Relaxed surfaces of La8Ni4Br7 (C2/m)

Miller indices refer to the conventional cell with roughly a = 29.7 Å, b = 4.0 Å, c = 8.8 Å, beta = 94.2°. A slab's termination, or an adsorbate's site, needn't be the most stable one. Unless it was free, the lattice is the bulk crystal's, which may come from another functional.

A (111) slab (42 Br, 48 La and 24 Ni atoms), relaxed in r2SCAN with the first 38 atoms held:
114
Lattice="14.9676 0 0 -0.0965 19.4019 0 0 0 26.0567" pbc="T T F"
La 3.348 6.353 11.452
La 8.384 7.91 11.488
La 3.3 16.054 11.452
La 8.335 17.611 11.488
Ni 0.857 5.285 11.572
Ni 0.808 14.986 11.572
Br 2.63 9.5 12.135
Br 2.582 19.201 12.135
Ni 11.533 7.498 12.151
Ni 11.484 17.199 12.151
Br 8.583 1.144 12.399
La 14.786 8.067 12.376
Br 8.535 10.845 12.399
La 14.738 17.768 12.376
Br 8.088 5.074 12.754
Br 8.04 14.775 12.754
La 2.396 3.016 12.851
La 2.347 12.717 12.851
Br 14.423 1.678 13.028
Br 14.375 11.379 13.028
La 11.483 0.341 13.205
La 11.434 10.042 13.205
Br 5.742 7.984 13.303
Br 5.694 17.685 13.303
Br 5.295 2.213 13.657
La 14.011 4.99 13.681
Br 5.247 11.914 13.657
La 13.963 14.691 13.681
Br 11.2 3.558 13.921
Ni 2.297 5.559 13.906
Br 11.151 13.259 13.921
Ni 2.249 15.26 13.906
Ni 12.973 7.772 14.485
Ni 12.925 17.473 14.485
La 5.446 5.148 14.569
La 10.482 6.705 14.604
La 5.398 14.849 14.569
La 10.434 16.406 14.604
La 10.413 5.768 7.577
La 10.365 15.469 7.577
La 3.667 4.84 8.052
La 3.618 14.541 8.052
Br 3.003 7.898 8.228
Br 2.954 17.599 8.228
Br 9.252 8.49 8.381
Br 9.203 18.191 8.381
La 0.156 6.508 8.741
La 0.108 16.209 8.741
Br 8.751 3.633 8.862
Ni 12.458 5.747 8.894
Br 8.703 13.334 8.862
Ni 12.41 15.448 8.894
Br 14.937 0.114 9.317
Br 14.888 9.815 9.317
La 3.047 1.239 9.416
Ni 1.657 4.201 9.415
La 2.999 10.94 9.416
Ni 1.609 13.902 9.415
Br 6.157 6.221 9.712
Br 6.109 15.922 9.712
Br 5.952 0.414 9.811
La 11.965 8.459 9.791
Br 5.903 10.115 9.811
La 11.917 18.16 9.791
La 14.348 3.29 10.009
La 14.3 12.991 10.009
Br 11.597 1.807 10.307
Br 11.549 11.508 10.307
Ni 3.645 3.581 10.481
Ni 3.597 13.281 10.481
La 6.272 3.239 10.873
La 6.223 12.94 10.873
La 10.918 4.861 11.068
Ni 13.447 6.116 11.104
La 10.87 14.562 11.068
Ni 13.398 15.816 11.104
Ni 0.383 6.942 14.952
La 2.911 8.196 14.989
Ni 0.335 16.643 14.952
La 2.863 17.897 14.989
La 7.606 0.118 15.184
La 7.558 9.819 15.184
Ni 10.185 9.477 15.576
Ni 10.136 19.178 15.576
Br 2.281 1.549 15.749
Br 2.233 11.25 15.749
La 14.498 0.067 16.048
La 14.449 9.768 16.048
Br 7.926 2.942 16.245
Br 7.878 12.643 16.245
La 1.865 4.599 16.266
Br 7.673 6.837 16.345
La 1.816 14.3 16.266
Br 7.624 16.538 16.345
La 10.831 2.118 16.641
Ni 12.173 8.857 16.642
La 10.783 11.819 16.641
Ni 12.125 18.558 16.642
Br 13.909 3.242 16.74
Br 13.861 12.943 16.74
Ni 1.372 7.311 17.163
Br 5.079 9.425 17.195
Ni 1.323 17.012 17.163
Br 5.031 19.126 17.195
La 13.674 6.549 17.316
La 13.626 16.25 17.316
Br 4.578 4.568 17.676
Br 4.53 14.269 17.676
Br 10.827 5.16 17.829
Br 10.779 14.861 17.829
La 10.163 8.218 18.004
La 10.115 17.919 18.004
La 3.416 7.29 18.48
La 3.368 16.991 18.48

A (312) slab (56 Br, 64 La and 32 Ni atoms), relaxed in r2SCAN with the first 68 atoms held:
152
Lattice="16.0202 0 0 -5.18 23.3518 0 0 0 27.2368" pbc="T T F"
La 9.793 7.002 11.489
Ni 12.121 8.394 11.537
La 7.203 18.678 11.489
Ni 9.531 20.07 11.537
La 13.6 5.708 11.784
Br 3.838 9.556 11.823
La 11.01 17.384 11.784
Br 1.248 21.232 11.823
Br 10.973 3.947 11.895
Br 8.383 15.623 11.895
Ni 9.757 9.743 11.974
Ni 7.167 21.419 11.974
La 11.746 0.746 12.208
Br 14.493 2.455 12.209
La 1.22 4.163 12.209
La 9.156 12.422 12.208
Br 11.903 14.131 12.209
La -1.37 15.839 12.209
Ni 0.619 6.842 12.443
Ni -1.971 18.518 12.443
Br 1.994 0.962 12.523
Br -0.596 12.638 12.523
Br 6.538 7.029 12.594
La 12.797 10.877 12.633
Br 3.948 18.705 12.594
La 10.207 22.553 12.633
Ni -1.745 8.191 12.88
La 0.583 9.584 12.929
Ni -4.335 19.867 12.88
La -2.007 21.26 12.929
La 7.878 0.225 13.459
Br 7.51 3.279 13.493
La 5.288 11.9 13.459
Br 4.92 14.955 13.493
Br 3.929 4.085 13.744
Br 1.339 15.761 13.744
La 3.562 7.14 13.777
La 0.971 18.816 13.777
La 8.266 9.456 14.308
La 5.676 21.132 14.308
Ni 10.594 10.849 14.356
Ni 8.004 22.525 14.356
Br 4.901 0.335 14.643
La 12.073 8.163 14.604
Br 2.311 12.011 14.643
La 9.483 19.839 14.604
Br 9.446 6.402 14.714
Br 6.856 18.078 14.714
Ni 10.82 0.522 14.794
Ni 8.23 12.198 14.794
La 10.219 3.201 15.028
Br 12.966 4.909 15.028
La -0.307 6.618 15.029
La 7.629 14.877 15.028
Br 10.376 16.585 15.028
La -2.897 18.294 15.029
Br 0.467 3.417 15.342
Ni -0.908 9.297 15.263
Br -2.123 15.093 15.342
Ni -3.498 20.973 15.263
Br 5.011 9.484 15.413
Br 2.421 21.16 15.413
La 13.86 1.656 15.453
La 11.27 13.332 15.453
La 1.646 0.363 15.748
Ni 12.749 10.646 15.7
La -0.944 12.038 15.748
Ni 10.159 22.322 15.7
Br 8.021 9.994 7.757
Br 5.431 21.67 7.757
La 8.627 7.036 8.024
La 6.037 18.711 8.024
Br 12.675 1.777 8.845
La -0.734 3.774 8.812
La 11.308 4.623 8.764
Br 10.085 13.453 8.845
La -3.324 15.45 8.812
La 8.718 16.299 8.764
Br 5.335 7.136 8.93
Br 2.745 18.812 8.93
Ni 13.555 5.97 9.101
Ni 10.965 17.646 9.101
Br 0.015 0.101 9.173
Ni 11.279 7.213 9.218
Br -2.575 11.777 9.173
Ni 8.689 18.888 9.218
La 10.705 9.981 9.432
La 8.115 21.657 9.432
Br 0.963 10.091 9.497
Br -1.627 21.767 9.497
La 2.699 1.679 9.61
Br 8.093 4.565 9.595
La 0.109 13.355 9.61
Br 5.502 16.241 9.595
Ni 2.269 4.032 9.742
Ni -0.321 15.708 9.742
La -1.733 8.524 9.804
La -4.323 20.2 9.804
La 2.102 6.862 9.892
La -0.488 18.538 9.892
Ni -0.261 5.972 10.296
Ni -2.851 17.648 10.296
Br 5.489 1.724 10.618
La 6.87 9.387 10.637
Br 2.899 13.399 10.618
La 4.28 21.063 10.637
Br 9.071 0.717 10.654
Br 6.481 12.393 10.654
La 5.143 4.668 10.912
La 2.553 16.344 10.912
La 6.296 2.696 16.325
La 3.706 14.372 16.325
Br 5.95 5.641 16.618
Br 2.368 6.647 16.583
La 1.98 9.653 16.599
Br 3.36 17.317 16.618
Br -0.222 18.323 16.583
La -0.61 21.329 16.599
Ni 11.701 1.392 16.941
Ni 9.111 13.068 16.941
La 9.337 0.502 17.345
La 6.747 12.178 17.345
La 10.582 10.516 17.432
La 7.992 22.192 17.432
Ni 9.17 3.332 17.495
Ni 6.58 15.008 17.495
Br 3.347 2.799 17.642
La 8.74 5.686 17.626
Br 0.757 14.475 17.642
La 6.15 17.361 17.626
Br 7.887 8.949 17.74
Br 5.297 20.625 17.74
La -1.856 9.059 17.805
La -4.446 20.735 17.805
Ni 0.16 0.152 18.019
Ni -2.43 11.828 18.019
Ni 13.904 1.394 18.136
Br 11.424 7.264 18.064
Ni 11.314 13.07 18.136
Br 8.834 18.939 18.064
Br 6.104 0.228 18.307
Br 3.514 11.904 18.307
La 12.173 3.59 18.425
Br -1.236 5.587 18.392
La 9.583 15.266 18.425
Br -3.826 17.263 18.392
La 0.132 2.741 18.472
La -2.458 14.417 18.472
La 2.813 0.329 19.213
La 0.223 12.005 19.213
Br 0.828 9.046 19.48
Br -1.762 20.722 19.48

A (311) slab (56 Br, 64 La and 32 Ni atoms), relaxed in r2SCAN with the first 98 atoms held:
152
Lattice="16.0202 0 0 -2.1261 19.2853 0 0 0 33.1874" pbc="T T F"
La 14.612 1.533 12.538
La 13.549 11.176 12.538
La 10.806 2.856 12.634
La 0.508 8.59 12.635
La 9.743 12.499 12.634
La -0.555 18.233 12.635
La 7.165 4.458 12.679
La 6.102 14.101 12.679
Br 13.433 4.573 13.043
Br 12.37 14.215 13.043
Br 9.912 6.092 13.179
Br 8.849 15.734 13.179
Br 6.392 7.611 13.316
Br 5.329 17.253 13.316
La 3.297 3.593 13.723
La 12.66 7.725 13.679
La 9.019 9.327 13.725
La 2.234 13.236 13.723
La 11.596 17.368 13.679
La 7.956 18.97 13.725
La 6.275 1.008 13.821
La 5.212 10.65 13.821
Ni 8.603 2.325 14.274
Ni 7.54 11.968 14.274
Br 2.929 6.505 14.649
Br 1.866 16.147 14.649
Ni 13.122 0.576 14.687
Ni 12.059 10.219 14.687
Br 3.021 0.711 14.885
Br 0.32 3.353 14.888
Br 1.958 10.354 14.885
Br -0.743 12.995 14.888
Ni 6.239 3.488 15.086
Br -0.651 7.202 15.125
Ni 5.176 13.13 15.086
Br -1.715 16.844 15.125
Ni 10.758 1.738 15.499
Ni 9.695 11.381 15.499
La 0.044 0.47 16.05
La 13.085 3.056 15.953
La 9.279 4.379 16.048
La -1.019 10.113 16.05
La 12.022 12.698 15.953
La 8.216 14.022 16.048
La 5.638 5.981 16.094
La 4.575 15.624 16.094
Br 11.906 6.096 16.458
Br 10.843 15.738 16.458
Br 8.385 7.615 16.594
Br 7.322 17.257 16.594
Br 4.865 9.134 16.73
Br 3.802 18.776 16.73
La 8.555 1.207 17.139
La 1.77 5.116 17.138
La 11.133 9.248 17.094
La 7.492 10.85 17.139
La 0.707 14.759 17.138
La 10.07 18.891 17.094
La 4.748 2.531 17.235
La 3.685 12.173 17.235
Ni 7.076 3.848 17.688
Ni 6.013 13.491 17.688
Ni 11.595 2.099 18.101
Br 1.402 8.028 18.063
Ni 10.532 11.741 18.101
Br 0.339 17.67 18.063
Br 1.494 2.234 18.3
Br 14.813 4.875 18.302
Br 0.431 11.876 18.3
Br 13.75 14.518 18.302
Ni 4.712 5.011 18.501
Br 13.842 8.724 18.539
Ni 3.649 14.653 18.501
Br 12.779 18.367 18.539
Ni 9.231 3.261 18.914
Ni 8.168 12.904 18.914
La 11.558 4.579 19.367
La 10.495 14.221 19.367
La 14.537 1.993 19.464
La 7.752 5.902 19.463
La 4.111 7.504 19.508
La 13.474 11.636 19.464
La 6.689 15.545 19.463
La 3.048 17.147 19.508
Br 10.379 7.618 19.872
Br 9.316 17.261 19.872
Br 6.858 9.137 20.008
Br 5.795 18.78 20.008
Br 4.401 1.014 20.144
Br 3.338 10.656 20.144
La 10.669 1.128 20.508
La 9.606 10.771 20.508
La 7.028 2.73 20.553
La 3.222 4.053 20.649
La 0.243 6.639 20.552
La 5.965 12.373 20.553
La 2.158 13.696 20.649
La -0.82 16.282 20.552
Br 5.115 12.888 8.002
Br 6.678 0.893 8.076
La 8.862 2.663 9.47
La 7.632 11.892 9.476
Br 7.824 5.957 9.71
Br 7.486 16.048 9.71
Br 11.197 4.608 9.853
La 9.674 18.379 10.066
La 10.593 8.072 10.325
La 3.933 11.592 10.372
La 5.009 1.963 10.456
La 6.575 8.624 10.516
La 5.654 18.415 10.471
Ni 9.922 0.642 11.064
Br 4.368 4.856 11.141
Br 3.32 8.7 11.104
Ni 8.875 10.062 11.109
Br 3.364 14.529 11.191
Br 2.332 18.376 11.17
Br 1.854 1.858 11.429
Br 0.759 11.503 11.432
Ni 7.699 1.862 11.647
Ni 12.684 18.409 11.63
Ni 13.701 8.762 11.653
Ni 6.663 11.409 11.719
Ni 11.233 9.816 12.086
Ni 12.239 0.322 12.32
Ni 5.595 5.264 20.867
Ni 4.475 15.055 21.101
Ni 10.135 3.725 21.54
Ni 9.044 13.463 21.468
Ni 2.007 16.11 21.535
Ni 3.023 6.462 21.557
Br -0.041 3.728 21.759
Br -1.071 13.369 21.756
Br 13.466 0.73 22.047
Br 13.376 6.496 22.017
Br 12.344 10.343 21.996
Ni 7.912 4.944 22.124
Ni 6.832 14.81 22.079
Br 12.387 16.171 22.083
La 12.825 3.623 22.731
La 10.054 6.456 22.716
La 9.133 16.248 22.671
La 11.775 13.28 22.815
La 5.115 16.8 22.862
La 6.034 6.493 23.121
Br 6.636 0.979 23.334
Br 8.223 8.824 23.477
Br 7.884 18.915 23.478
La 8.972 2.923 23.718
La 8.075 12.979 23.711
Br 11.156 4.692 25.111
Br 10.592 11.983 25.186
